Relaxed point defects in Al2Zn3AgLiMgO8 (P1)

Each is one defect in a periodic cell, named by the atoms that it adds and removes. Nearby atoms may have rearranged, and its site needn't be the most stable one. Unless it was free, the lattice is the bulk crystal's, which may come from another functional.

O in place of one Zn atom (Ag4Al8Li4Mg4O33Zn11, charge -2), loosely relaxed in r2SCAN:
64
Lattice="-6.5498 5.4248 -5.1928 -6.582 -5.4248 5.1991 6.5498 5.485 5.1987" pbc="T T T"
O -5.566 4.606 -3.336
Zn -7.323 3.64 -2.914
Mg -4.08 3.702 -2.523
O -9.029 1.234 -0.87
O -2.452 1.426 -0.888
O -7.06 3.634 -0.857
O -2.543 6.562 -0.729
O -4.408 3.582 -0.634
Zn -7.266 1.806 -0.285
Zn -0.796 7.201 -0.082
Zn -10.673 1.761 0.037
Zn -4.16 1.755 0.023
Zn -0.76 1.771 0.009
Al -5.758 4.534 -0.029
Ag -2.408 4.379 0.123
Zn -4.202 7.161 0.07
O -0.672 9.102 0.063
O -7.399 1.217 1.594
O -5.608 4.631 1.678
O -5.66 -1.038 1.779
O 0.787 4.39 1.788
O -10.416 1.779 1.997
O -3.961 1.77 1.988
O -0.993 1.774 1.983
O -0.945 7.098 2.016
O -3.923 7.252 2.009
O -2.477 -0.727 2.301
O -9.004 -0.734 2.428
O -2.531 4.66 2.403
Li 0.845 6.305 2.507
Zn -7.33 -1.764 2.559
Li -5.734 0.902 2.598
Li 0.848 0.932 2.589
Al -2.477 0.997 2.619
Mg 2.425 3.625 2.602
Mg -4.251 3.661 2.577
Zn -0.84 3.667 2.632
Al -2.472 6.417 2.595
Mg -4.063 -1.807 2.657
Al -8.94 1.047 2.693
O -7.514 2.25 2.734
O -2.507 1.309 4.347
O -7.029 -1.84 4.509
O 0.763 0.782 4.545
O 2.076 3.536 4.514
O -4.543 3.626 4.504
O 0.875 6.148 4.541
O -5.755 -4.685 4.643
O -4.313 -1.804 4.602
O -0.617 3.667 4.6
O -5.736 0.721 4.663
Ag 3.933 4.687 5.065
Al -5.705 -0.947 5.224
Zn -4.178 1.82 5.205
Zn -0.815 1.777 5.188
Al 0.801 4.508 5.209
Al -5.78 4.575 5.302
Ag -2.607 4.557 5.329
Ag -2.158 -1.02 5.537
O -1.021 1.841 7.152
O -4.003 1.952 7.157
O -2.794 -0.529 7.511
Li 0.706 0.83 7.768
Al -2.542 1.141 7.776

O in place of one Zn atom (Ag4Al8Li4Mg4O33Zn11, charge -4), loosely relaxed in r2SCAN:
64
Lattice="-6.5498 5.4248 -5.1928 -6.582 -5.4248 5.1991 6.5498 5.485 5.1987" pbc="T T T"
O -5.517 4.591 -3.296
Zn -7.316 3.593 -2.922
Mg -4.049 3.711 -2.414
O -9.087 1.636 -1.174
O -2.629 6.828 -0.895
O -2.424 1.327 -0.814
O -7.018 3.624 -0.842
O -5.648 0.748 -0.715
O -4.369 3.586 -0.511
Zn -0.747 7.38 -0.417
Zn -7.339 1.802 -0.281
Zn -4.143 1.724 0.049
Zn -10.593 1.767 0.011
Al -5.75 4.527 0.017
Zn -4.274 7.286 -0.048
Zn -0.754 1.772 0.052
Ag -2.389 4.758 0.052
O -0.683 9.268 0.098
O -7.762 0.352 0.872
O -5.654 4.646 1.727
O -0.933 7.106 1.836
O -5.644 -1.032 1.881
O -10.26 1.799 1.916
O 0.796 4.341 1.856
O -4.015 7.23 1.875
O -0.966 1.741 2.026
O -3.903 1.76 2.021
O -2.459 -0.752 2.355
O -2.547 4.694 2.376
Al -2.486 6.482 2.415
Al -8.677 0.991 2.497
Li 0.844 6.297 2.473
Li 0.862 0.909 2.611
Mg -4.272 3.642 2.553
Mg -4.031 -1.878 2.698
Zn -7.314 -1.746 2.659
O -8.978 -0.789 2.748
Li -5.652 0.848 2.748
Al -2.447 0.967 2.664
Mg 2.442 3.586 2.684
Zn -0.856 3.663 2.661
O -7.172 1.855 2.82
O -2.487 1.268 4.393
O 0.73 0.756 4.546
O -4.556 3.623 4.512
O -7.047 -1.833 4.634
O -4.341 -1.785 4.623
O -0.719 3.611 4.604
O 1.847 3.691 4.561
O -5.723 -4.647 4.662
O -5.623 0.725 4.815
Ag 3.8 4.462 5.106
Zn -0.809 1.78 5.249
Ag -2.791 4.659 5.207
Al -5.698 -0.942 5.301
Zn -4.117 1.826 5.287
Al -5.744 4.632 5.342
Al 0.486 4.705 5.341
Ag -2.17 -1.081 5.533
O -0.997 1.825 7.221
O -3.944 1.981 7.231
O -2.804 -0.542 7.504
Li 0.752 0.871 7.761
Al -2.515 1.111 7.845

O in place of one Zn atom (Ag4Al8Li4Mg4O33Zn11, charge +1, atomic moments summing to 0.9 μB), loosely relaxed in r2SCAN:
64
Lattice="-6.5498 5.4248 -5.1928 -6.582 -5.4248 5.1991 6.5498 5.485 5.1987" pbc="T T T"
O -5.682 4.457 -3.383
Zn -7.293 3.581 -2.635
Mg -4.117 3.602 -2.559
O -2.415 1.289 -0.857
O -9.028 1.568 -0.922
O -7.049 3.721 -0.694
O -2.531 6.428 -0.693
O -4.417 3.603 -0.601
O -8 0.871 -0.214
Zn -0.768 7.226 -0.211
Zn -4.179 1.707 0.045
Zn -0.747 1.732 0.029
Ag -2.435 4.213 0.001
Al -5.735 4.541 0.075
Zn -4.159 7.175 0.07
Zn -10.813 1.801 0.156
O -5.748 -0.977 1.755
O 0.822 4.421 1.796
O -5.72 4.494 1.839
O -0.946 7.234 1.853
O -10.448 1.79 2.045
O -3.888 1.784 2.011
O -0.959 1.751 2.007
O -3.946 7.247 2.042
O -9.057 -0.758 2.252
O -2.473 -0.789 2.345
O -2.477 4.742 2.426
Zn -7.36 -1.781 2.542
O -7.479 1.778 2.504
Al -2.41 6.5 2.468
Mg -4.173 -1.785 2.583
Li -5.78 0.901 2.553
Al -2.438 0.965 2.637
Mg -4.134 3.642 2.621
Zn -7.376 3.685 2.569
Zn -0.793 3.658 2.613
Mg 2.457 3.684 2.631
Li 0.822 6.342 2.574
Li 0.808 0.865 2.657
Al -9.003 0.972 2.711
O -2.448 1.104 4.411
O -7.048 -1.834 4.526
O 1.08 6.076 4.452
O -4.405 -1.803 4.585
O -5.702 0.751 4.647
O 2.127 3.528 4.552
O -4.373 3.605 4.604
O -0.626 3.632 4.587
O -7.137 3.721 4.593
O -5.706 -4.702 4.656
O 0.809 0.772 4.669
Ag -2.399 -1.287 4.993
Ag -2.601 4.673 5.139
Al -5.761 -0.886 5.243
Zn -4.116 1.721 5.244
Zn -0.791 1.772 5.223
Al 0.8 4.529 5.174
Ag 4.013 4.576 5.22
Al -5.748 4.537 5.257
O -3.926 1.828 7.182
O -0.961 1.802 7.192
O -2.489 -0.698 7.406
Li 0.797 0.918 7.793
Al -2.458 1.039 7.787

O in place of one Zn atom (Ag4Al8Li4Mg4O33Zn11, charge -1, atomic moments summing to 0.9 μB), loosely relaxed in r2SCAN:
64
Lattice="-6.5498 5.4248 -5.1928 -6.582 -5.4248 5.1991 6.5498 5.485 5.1987" pbc="T T T"
O -5.585 4.581 -3.335
Zn -7.323 3.649 -2.894
Mg -4.083 3.678 -2.546
O -9.025 1.247 -0.879
O -2.455 1.394 -0.83
O -7.135 3.679 -0.808
O -4.443 3.566 -0.659
O -2.542 6.585 -0.73
Zn -7.264 1.805 -0.293
Zn -0.79 7.205 -0.09
Zn -10.666 1.786 0.023
Zn -0.747 1.779 0.029
Al -5.759 4.547 -0.04
O -0.632 9.123 -0.011
Zn -4.168 1.764 0.051
Ag -2.415 4.373 0.083
Zn -4.209 7.163 0.08
O -7.412 1.237 1.603
O -5.633 4.628 1.671
O -5.676 -1.032 1.793
O 0.779 4.414 1.783
O -10.436 1.782 1.992
O -3.958 1.774 2.01
O -0.989 1.774 1.999
O -0.949 7.139 2.002
O -3.934 7.267 2.013
O -2.486 -0.735 2.11
O -9.014 -0.736 2.437
O -2.532 4.68 2.369
Li 0.834 6.317 2.505
Zn -7.34 -1.772 2.563
Li -5.734 0.902 2.593
Li 0.837 0.917 2.584
Al -2.473 0.973 2.595
Mg 2.352 3.601 2.614
Mg -4.252 3.674 2.572
Zn -0.857 3.678 2.615
Al -2.474 6.436 2.583
Mg -4.063 -1.79 2.656
Al -8.957 1.051 2.688
O -7.57 2.313 2.687
O -2.492 1.151 4.357
O -6.994 -1.85 4.504
O 0.767 0.795 4.543
O -4.502 3.625 4.513
O 2.076 3.573 4.545
O -5.735 -4.668 4.648
O -4.238 -1.737 4.636
O -5.74 0.74 4.648
O -0.618 3.654 4.589
O 0.87 6.159 4.551
Ag 4.009 4.52 4.909
Al -5.691 -0.924 5.217
Zn -4.148 1.805 5.18
Zn -0.829 1.774 5.179
Al 0.77 4.524 5.228
Al -5.735 4.592 5.295
Ag -2.583 4.587 5.335
Ag -2.125 -1.055 5.736
O -3.986 1.909 7.149
O -1.036 1.817 7.156
O -2.772 -0.58 7.69
Li 0.716 0.845 7.764
Al -2.54 1.147 7.832

O in place of one Zn atom (Ag4Al8Li4Mg4O33Zn11, charge -3, atomic moments summing to 0.9 μB), loosely relaxed in r2SCAN:
64
Lattice="-6.5498 5.4248 -5.1928 -6.582 -5.4248 5.1991 6.5498 5.485 5.1987" pbc="T T T"
O -5.55 4.598 -3.309
Zn -7.322 3.616 -2.94
Mg -4.112 3.675 -2.432
O -9.093 1.399 -1.069
O -2.431 1.356 -0.825
O -7.052 3.634 -0.848
O -2.592 6.722 -0.826
O -4.415 3.573 -0.537
Zn -7.316 1.815 -0.302
Zn -0.751 7.302 -0.323
Zn -10.631 1.801 0.029
Zn -0.753 1.784 0.04
Al -5.772 4.532 0.023
Ag -2.402 4.589 0.036
Zn -4.247 7.24 -0.015
O -0.641 9.198 0.038
Zn -4.143 1.732 0.056
O -7.734 0.519 1.04
O -5.646 4.642 1.733
O -5.645 -1.021 1.849
O 0.79 4.359 1.826
O -0.954 7.121 1.876
O -3.982 7.26 1.912
O -10.317 1.799 1.956
O -3.926 1.767 2.024
O -0.972 1.769 2.016
O -2.455 -0.734 2.315
O -2.538 4.677 2.343
Al -2.492 6.453 2.447
Li 0.842 6.298 2.47
Zn -7.328 -1.742 2.61
Li 0.861 0.923 2.606
Al -8.776 0.998 2.573
Al -2.451 0.985 2.647
Mg -4.254 3.658 2.573
Mg -4.043 -1.827 2.662
O -9.041 -0.814 2.653
Li -5.687 0.867 2.702
Mg 2.424 3.609 2.654
Zn -0.854 3.677 2.655
O -7.249 1.874 2.839
O -2.483 1.286 4.377
O 1.91 3.631 4.54
O -4.469 3.672 4.545
O 0.903 6.21 4.49
O -7.018 -1.831 4.57
O -4.307 -1.771 4.603
O 0.732 0.768 4.557
O -0.715 3.681 4.626
O -5.726 -4.645 4.667
O -5.642 0.737 4.782
Ag 3.864 4.502 5.059
Zn -0.813 1.8 5.23
Al -5.686 -0.938 5.268
Zn -4.118 1.839 5.262
Al -5.736 4.624 5.324
Al 0.62 4.645 5.295
Ag -2.681 4.728 5.315
Ag -2.152 -1.057 5.569
O -1.01 1.839 7.197
O -3.974 1.956 7.211
O -2.795 -0.539 7.527
Li 0.739 0.874 7.77
Al -2.524 1.126 7.833

O in place of one Al atom (Ag4Al7Li4Mg4O33Zn12, charge +1), loosely relaxed in r2SCAN:
64
Lattice="-6.5498 5.4248 -5.1928 -6.582 -5.4248 5.1991 6.5498 5.485 5.1987" pbc="T T T"
O -5.733 4.39 -3.381
Zn -7.367 3.597 -2.578
Mg -4.117 3.589 -2.559
O -9.072 1.354 -0.858
O -2.421 1.366 -0.864
O -2.46 6.631 -0.81
O -5.747 0.732 -0.557
O -7.138 3.616 -0.615
O -4.37 3.617 -0.616
O -12.319 0.648 -0.539
Zn -7.344 1.76 0.007
Zn -4.152 1.762 0.022
Al -5.753 4.483 0.037
Zn -0.757 7.145 0.021
Zn -4.151 7.159 0.017
Zn -10.728 1.573 0.109
Zn -0.764 1.599 0.096
Ag -2.322 4.431 0.096
O -5.757 -0.986 1.755
O -5.745 4.423 1.81
O -10.51 1.732 2.028
O -7.572 1.748 1.973
O -0.986 1.721 2.021
O -3.926 1.753 1.979
O -3.98 7.189 1.985
O -1.002 7.204 1.983
O 0.821 4.445 2.119
O -9.027 -0.787 2.348
Zn -7.369 -1.816 2.43
O -2.514 -0.787 2.359
O -2.503 4.691 2.388
Mg -4.163 -1.835 2.474
Li -5.766 0.875 2.526
Li 0.8 6.306 2.546
Li 0.792 0.834 2.628
Al -9.017 0.967 2.646
Al -2.485 0.966 2.646
Zn -7.358 3.624 2.613
Mg -4.146 3.607 2.63
Zn -0.805 3.637 2.611
Al -2.487 6.455 2.609
Mg 2.465 3.61 2.665
O -2.483 1.221 4.388
O -4.592 -1.961 4.49
O -6.921 -1.939 4.487
O -5.761 0.97 4.45
O 0.803 0.724 4.639
O -7.162 3.601 4.584
O -4.399 3.605 4.582
O -0.59 3.612 4.602
O 2.184 3.609 4.615
O -5.756 -1.263 4.964
Zn -4.188 1.721 5.232
Zn -0.788 1.747 5.194
Al -5.78 4.456 5.247
Al 0.795 4.531 5.17
Ag -2.511 4.599 5.23
Ag 4.097 4.636 5.241
Ag -2.614 -0.979 5.281
O -3.946 1.795 7.186
O -0.968 1.766 7.176
O -2.483 -0.725 7.569
Li 0.789 0.86 7.766
Al -2.469 1.037 7.803

O in place of one Al atom (Ag4Al7Li4Mg4O33Zn12, charge -1, atomic moments summing to 1.9 μB), loosely relaxed in r2SCAN:
64
Lattice="-6.5498 5.4248 -5.1928 -6.582 -5.4248 5.1991 6.5498 5.485 5.1987" pbc="T T T"
O -5.754 4.352 -3.455
Zn -7.362 3.592 -2.645
Mg -4.184 3.554 -2.572
O -8.993 1.149 -0.875
O -2.445 1.236 -0.803
O -7.095 3.622 -0.705
O -5.695 0.689 -0.624
O -4.398 3.588 -0.622
Ag -2.362 4.786 -0.541
O -2.508 6.87 -0.516
Zn -10.75 1.762 -0.241
Zn -7.281 1.787 0.016
Zn -4.151 1.751 0.045
Al -5.751 4.492 0.03
Zn -0.706 7.199 -0.019
Zn -0.772 1.69 0.09
Zn -4.267 7.182 0.11
Ag -8.937 -0.422 0.674
O -5.685 -1.037 1.784
O 2.193 1.859 1.761
O 0.86 4.425 1.835
O -5.68 4.485 1.79
O -7.161 1.806 1.887
O -3.897 1.768 2.004
O -0.927 7.184 2.006
O -0.956 1.757 2.052
O -2.444 4.696 2.1
O -3.962 7.221 2.096
O -10.149 0.722 2.24
O -2.448 -0.745 2.292
O -8.901 -1.389 2.531
Al -2.432 6.402 2.545
Mg -4.066 -1.782 2.583
Li 0.765 0.775 2.589
Li -5.738 0.867 2.589
Al -2.445 0.987 2.634
Zn -7.337 3.547 2.56
Mg -4.069 3.658 2.586
Zn -0.826 3.685 2.62
Li 0.84 6.292 2.578
Zn -7.113 -2.026 2.67
Mg 2.465 3.602 2.67
O -2.473 1.227 4.374
O -4.353 -1.776 4.509
O -7.043 3.599 4.522
O -5.785 -4.745 4.582
O 0.747 0.745 4.639
O 2.026 3.559 4.552
O -4.267 3.696 4.564
O -7.031 -1.908 4.651
O -5.704 0.729 4.685
O -0.745 3.749 4.65
Zn -4.122 1.844 5.222
Zn -0.826 1.834 5.21
Ag 4.078 4.409 5.184
Al -5.7 4.5 5.179
Al 0.738 4.541 5.214
Al -5.704 -0.939 5.268
Ag -2.414 -0.935 5.38
O -0.926 1.628 7.182
O -3.971 1.721 7.196
O -2.491 -0.759 7.644
Li 0.781 0.805 7.77
Al -2.468 1.013 7.851

O in place of one Al atom (Ag4Al7Li4Mg4O33Zn12, charge -3), loosely relaxed in r2SCAN:
64
Lattice="-6.5498 5.4248 -5.1928 -6.582 -5.4248 5.1991 6.5498 5.485 5.1987" pbc="T T T"
O -5.713 4.373 -3.399
Mg -4.114 3.521 -2.54
Zn -7.323 3.577 -2.529
O -3.797 6.981 -2.342
O -8.993 1.35 -1.111
O -2.453 1.201 -0.791
O -7.099 3.596 -0.587
O -4.38 3.575 -0.626
O -5.7 0.666 -0.546
Zn -10.693 1.661 -0.249
Zn -4.189 7.127 -0.063
Zn -7.37 1.698 -0.019
Zn -4.141 1.774 0.048
Zn -0.765 1.733 0.074
Al -5.71 4.454 0.063
Zn -0.67 7.155 0.088
O -2.444 6.383 0.259
O 1.914 1.949 1.617
O -5.726 -1.047 1.829
O -5.685 4.43 1.829
O 0.82 4.485 1.839
O -7.16 1.812 1.892
O -3.913 1.718 2.025
O -0.998 1.705 2.039
O -8.994 -1.374 2.052
O -4.098 7.203 2.053
O -0.796 7.216 2.084
Al -2.456 6.402 2.189
O -2.466 -0.794 2.416
O -2.464 4.636 2.403
Mg -4.12 -1.862 2.615
Li -5.676 0.838 2.578
Li 0.782 0.801 2.643
Zn -7.338 3.574 2.59
Mg -4.077 3.614 2.628
Zn -0.826 3.652 2.601
Li 0.823 6.273 2.65
Zn -7.299 -1.965 2.683
Al -2.46 0.955 2.679
Mg 2.402 3.557 2.687
Ag -8.413 0.484 3.287
O -2.479 1.228 4.414
O -4.427 -1.831 4.53
O -7.125 -1.878 4.632
O -7.107 3.547 4.576
O -4.396 3.577 4.571
O -0.548 3.585 4.582
O 2.166 3.624 4.639
O -5.822 6.109 4.579
O -5.678 0.697 4.663
O 0.711 0.69 4.686
Al -5.75 4.469 5.224
Al -5.775 -0.971 5.262
Zn -4.131 1.78 5.295
Zn -0.818 1.785 5.279
Al 0.786 4.497 5.26
Ag 4.13 4.507 5.325
Ag -2.466 4.966 5.293
Ag -2.505 -1.001 5.351
O -0.957 1.591 7.236
O -3.99 1.655 7.255
O -2.51 -0.815 7.641
Li 0.796 0.822 7.758
Al -2.482 0.946 7.876

O in place of one Al atom (Ag4Al7Li4Mg4O33Zn12, charge -5), loosely relaxed in r2SCAN:
64
Lattice="-6.5498 5.4248 -5.1928 -6.582 -5.4248 5.1991 6.5498 5.485 5.1987" pbc="T T T"
O -5.728 4.446 -3.301
O -4.046 7.22 -3.206
Zn -7.37 3.514 -2.66
Mg -4.062 3.721 -2.498
O -8.926 1.141 -0.951
O -2.474 6.686 -0.858
O -2.361 1.249 -0.79
O -7.107 3.614 -0.686
O -4.342 3.705 -0.575
O -12.288 0.608 -0.54
O -0.61 9.094 -0.46
O -5.718 0.814 -0.217
Zn -0.663 7.081 -0.177
Zn -4.064 1.817 -0.093
Zn -0.627 1.857 -0.056
Zn -4.178 7.151 -0.062
Zn -10.689 1.727 -0.013
Zn -7.368 1.773 -0.044
Al -5.764 4.459 0.073
Ag -2.082 4.418 0.262
O -5.728 -1.134 1.535
O -3.811 1.728 1.847
O -5.772 4.336 1.842
O -1.014 7.133 1.836
O -7.74 1.857 1.867
O -3.946 7.095 1.869
O -0.901 1.705 1.961
Li -5.735 0.763 2.114
Li 0.952 6.198 2.147
O 2.723 7.417 2.184
O -2.428 -0.805 2.259
Mg -4.153 -1.876 2.404
O -9.029 -0.674 2.375
Mg 2.248 3.878 2.387
O -2.724 4.591 2.383
Zn -7.275 -1.803 2.501
Al -2.411 0.935 2.526
Al -2.485 6.351 2.528
Li 0.783 0.895 2.61
Al -9.114 1.065 2.604
Mg -4.308 3.349 2.8
Zn -1.037 3.54 2.773
Zn -7.386 3.59 2.755
O 0.478 4.643 2.966
O -5.788 1.398 3.855
O -4.257 -2.17 4.205
O -2.504 1.316 4.22
O -7.103 -1.858 4.374
O 2.106 3.481 4.443
O 0.742 0.686 4.658
O -4.43 3.551 4.726
O -0.789 3.475 4.79
Al 0.69 4.488 4.845
Zn -4.317 1.391 5.14
Ag -2.594 -1.034 5.23
Ag 3.882 4.542 5.182
Zn -0.921 1.625 5.277
Al -5.77 4.47 5.323
Ag -2.626 4.64 5.34
O -4.455 -0.188 6.185
O -0.952 1.651 7.222
O -2.437 -0.77 7.801
Li 0.818 0.847 7.822
Al -2.493 0.994 7.858

O in place of one Al atom (Ag4Al7Li4Mg4O33Zn12, charge -2, atomic moments summing to 0.9 μB), loosely relaxed in r2SCAN:
64
Lattice="-6.5498 5.4248 -5.1928 -6.582 -5.4248 5.1991 6.5498 5.485 5.1987" pbc="T T T"
O -5.744 4.367 -3.415
O -4.413 7.17 -3.373
Mg -4.193 3.438 -2.61
Zn -7.348 3.582 -2.525
O -3.458 7.04 -2.214
Ag -2.315 5.313 -1.394
O -8.981 1.359 -1.076
O -2.458 1.24 -0.839
O -4.351 3.611 -0.671
O -5.693 0.69 -0.578
O -7.085 3.623 -0.596
Zn -10.65 1.657 -0.153
Zn -7.368 1.719 0.024
Zn -4.149 1.794 0.032
Zn -0.8 1.804 0.023
Al -5.695 4.479 0.045
Zn -4.204 7.207 -0.002
Zn -0.624 7.241 0.098
O -2.401 6.489 0.283
O -5.7 -1.045 1.811
O 0.827 4.407 1.816
O -5.678 4.456 1.81
O -7.19 1.752 1.911
O -3.911 1.744 1.999
O -0.984 1.725 1.998
O -9.016 -1.337 2.123
O -4.076 7.216 2.059
O -0.774 7.218 2.096
Al -2.432 6.425 2.256
O -2.476 -0.782 2.398
O -2.457 4.653 2.382
Zn -7.241 -1.995 2.55
Zn -7.349 3.51 2.55
Mg -4.114 -1.855 2.646
Li -5.731 0.837 2.571
Li 0.688 0.767 2.614
Al -2.459 0.972 2.634
Mg -4.083 3.633 2.615
Zn -0.831 3.655 2.622
Li 0.833 6.235 2.636
Mg 2.45 3.556 2.666
O -2.467 1.244 4.372
O -7.109 3.598 4.542
O -5.808 -4.727 4.63
O -4.48 -1.873 4.563
O -7.222 -1.762 4.553
O 0.765 0.716 4.632
O -4.395 3.611 4.575
O -0.565 3.61 4.608
O 2.154 3.646 4.598
O -5.71 0.707 4.654
Al -5.809 -0.957 5.246
Zn -4.133 1.774 5.227
Zn -0.794 1.764 5.223
Al -5.764 4.51 5.212
Al 0.795 4.53 5.24
Ag -2.515 -0.997 5.31
Ag 4.117 4.542 5.297
Ag -2.471 4.906 5.284
O -3.982 1.632 7.189
O -0.949 1.604 7.19
O -2.489 -0.808 7.6
Li 0.815 0.822 7.769
Al -2.472 0.942 7.835

O in place of one Al atom (Ag4Al7Li4Mg4O33Zn12, charge -4, atomic moments summing to 0.9 μB), relaxed in r2SCAN:
64
Lattice="-6.5498 5.4248 -5.1928 -6.582 -5.4248 5.1991 6.5498 5.485 5.1987" pbc="T T T"
O -5.729 4.412 -3.322
Zn -7.392 3.558 -2.627
Mg -4.071 3.652 -2.532
O -8.939 1.09 -0.911
O -2.398 1.282 -0.832
O -2.496 6.686 -0.848
O -7.204 3.652 -0.635
O -4.391 3.662 -0.614
O -12.281 0.627 -0.531
O -5.719 0.843 -0.26
Zn -0.716 7.104 -0.114
Zn -10.695 1.714 -0.013
Zn -7.378 1.77 -0.034
Zn -4.07 1.818 -0.019
Zn -0.663 1.825 -0.023
Al -5.785 4.458 0.048
Zn -4.192 7.14 -0.05
Ag -2.034 4.435 0.184
O -5.744 -1.085 1.535
O -5.773 4.36 1.818
O -7.722 1.834 1.893
O -3.821 1.759 1.918
O -3.972 7.116 1.89
O -1.031 7.175 1.884
O -0.921 1.719 1.991
O -10.613 1.79 1.986
O -2.435 -0.773 2.228
Li -5.776 0.789 2.218
Li 0.927 6.246 2.196
Mg -4.144 -1.837 2.337
O -2.677 4.633 2.322
O -9.036 -0.707 2.407
Zn -7.255 -1.78 2.529
Mg 2.26 3.823 2.457
Al -2.419 0.945 2.583
Li 0.785 0.875 2.598
Al -9.111 1.04 2.617
Al -2.501 6.385 2.554
Mg -4.248 3.468 2.738
Zn -7.361 3.575 2.742
Zn -1.002 3.585 2.719
O 0.53 4.657 2.951
O -5.836 1.285 3.995
O -4.057 -2.174 4.154
O -2.486 1.194 4.31
O -7.014 -1.913 4.391
O 2.126 3.501 4.485
O 0.746 0.686 4.634
O -0.783 3.504 4.739
O -4.441 3.553 4.656
O -7.2 3.685 4.698
Al 0.693 4.518 4.845
Zn -4.317 1.372 5.168
Ag 3.912 4.585 5.151
Ag -2.704 -1.083 5.327
Zn -0.872 1.675 5.261
Al -5.767 4.466 5.297
Ag -2.642 4.58 5.374
O -4.515 -0.382 6.114
O -0.929 1.695 7.208
O -3.871 1.912 7.245
O -2.399 -0.73 7.652
Li 0.805 0.856 7.807
Al -2.453 1.032 7.829

Li in place of one O atom (Ag4Al8Li5Mg4O31Zn12, charge +1), loosely relaxed in r2SCAN:
64
Lattice="-6.5498 5.4248 -5.1928 -6.582 -5.4248 5.1991 6.5498 5.485 5.1987" pbc="T T T"
O -5.703 4.458 -3.382
Zn -7.398 3.702 -2.626
Mg -4.107 3.69 -2.519
O -2.461 1.105 -0.751
O -2.445 6.685 -0.809
O -9.069 1.204 -0.738
O -7.14 3.646 -0.663
O -4.421 3.614 -0.59
O -5.772 0.714 -0.353
Zn -7.407 1.836 0.001
Zn -4.111 1.775 -0.006
Zn -0.788 1.774 0.03
Al -5.793 4.523 0.039
Zn -4.137 7.223 0.05
Zn -10.752 1.793 0.069
Ag -2.48 4.557 0.141
Zn -0.876 7.346 0.155
Li -5.795 0.742 1.687
O -5.753 -1.114 1.764
O 0.819 4.436 1.842
O -5.815 4.47 1.817
O -10.465 1.795 2.026
O -4.098 1.789 2.042
O -1.049 1.772 1.99
O -3.938 7.206 2.032
O -7.444 1.806 2.068
O -0.985 7.223 2.123
O 2.608 7.279 2.119
O -2.538 -0.708 2.237
O -9.026 -0.72 2.31
O -2.483 4.712 2.443
Zn -7.38 -1.793 2.62
Mg -4.134 -1.816 2.608
Li 0.791 0.91 2.607
Al -8.98 1.022 2.639
Al -2.55 1.025 2.601
Zn -0.814 3.638 2.614
Mg 2.442 3.649 2.643
Mg -4.143 3.737 2.556
Li 0.774 6.34 2.616
Zn -7.447 3.764 2.7
Al -2.479 6.46 2.713
Li -5.687 1.985 3.437
O -2.539 1.37 4.343
O -4.761 3.477 4.431
O -4.473 -1.798 4.546
O -5.77 -4.697 4.644
O -7.157 -1.808 4.583
O -0.541 3.6 4.555
O 2.298 3.68 4.601
O 0.801 0.774 4.666
O -5.829 0.828 4.857
Ag 4.662 4.28 5.049
Ag -2.544 -0.841 5.221
Zn -0.821 1.773 5.236
Ag -2.643 4.388 5.223
Al 0.842 4.448 5.194
Al -5.808 -0.9 5.265
Al -5.89 4.561 5.257
Zn -4.127 1.786 5.389
O -1.029 1.791 7.221
O -2.545 -0.682 7.49
Li 0.764 0.943 7.796
Al -2.496 1.039 7.883

Li in place of one O atom (Ag4Al8Li5Mg4O31Zn12, charge +3), relaxed in r2SCAN:
64
Lattice="-6.5498 5.4248 -5.1928 -6.582 -5.4248 5.1991 6.5498 5.485 5.1987" pbc="T T T"
O -5.706 4.432 -3.333
Zn -7.367 3.641 -2.546
Mg -4.059 3.643 -2.511
O -2.43 1.184 -0.813
O -2.327 6.912 -0.822
O -9.058 1.164 -0.673
O -7.113 3.609 -0.567
O -4.354 3.607 -0.603
O -5.716 0.691 -0.512
Zn -7.303 1.702 -0.027
Zn -4.118 1.735 -0.003
Zn -0.791 1.802 0.037
Al -5.708 4.543 -0.022
Zn -10.691 1.888 0.1
Zn -4.121 7.22 0.053
Ag -2.452 4.509 0.178
Zn -0.93 6.656 0.425
O -5.734 -1.073 1.781
O -5.766 4.509 1.754
O 0.801 4.465 1.783
Zn -7.529 3.806 1.947
O -3.983 1.748 1.971
O -10.478 1.806 2.044
O -7.443 1.836 2.04
O -0.969 1.779 1.994
O -3.921 7.197 2.029
O -0.988 7.17 2.225
O -9.027 -0.684 2.335
O -2.446 -0.734 2.261
Li -5.614 0.711 2.252
O -2.558 4.67 2.475
Zn -7.368 -1.806 2.581
Mg -4.103 -1.827 2.563
Al -2.47 1.03 2.582
Li 0.809 0.961 2.64
Al -8.976 1.068 2.638
Mg -4.215 3.616 2.568
Zn -0.813 3.659 2.625
Mg 2.391 3.659 2.654
Li 0.854 6.317 2.685
Al -2.531 6.415 2.785
Li -6.419 2.262 3.69
O -2.538 1.409 4.322
O -5.054 3.422 4.386
O -7.159 -1.797 4.546
O -4.41 -1.783 4.505
O 0.835 0.785 4.614
O 2.196 3.63 4.589
O -0.596 3.651 4.575
O -5.736 -4.632 4.657
O -5.854 0.76 4.687
Ag -2.522 -0.758 5.15
Al -5.771 -0.949 5.206
Zn -0.788 1.794 5.198
Ag 4.281 4.449 5.151
Al 0.806 4.485 5.216
Zn -4.197 1.774 5.277
Ag -2.632 4.418 5.276
Al -5.53 4.741 5.379
O -3.957 1.85 7.212
O -1.003 1.784 7.171
O -2.553 -0.698 7.576
Li 0.784 0.949 7.764
Al -2.48 1.061 7.829
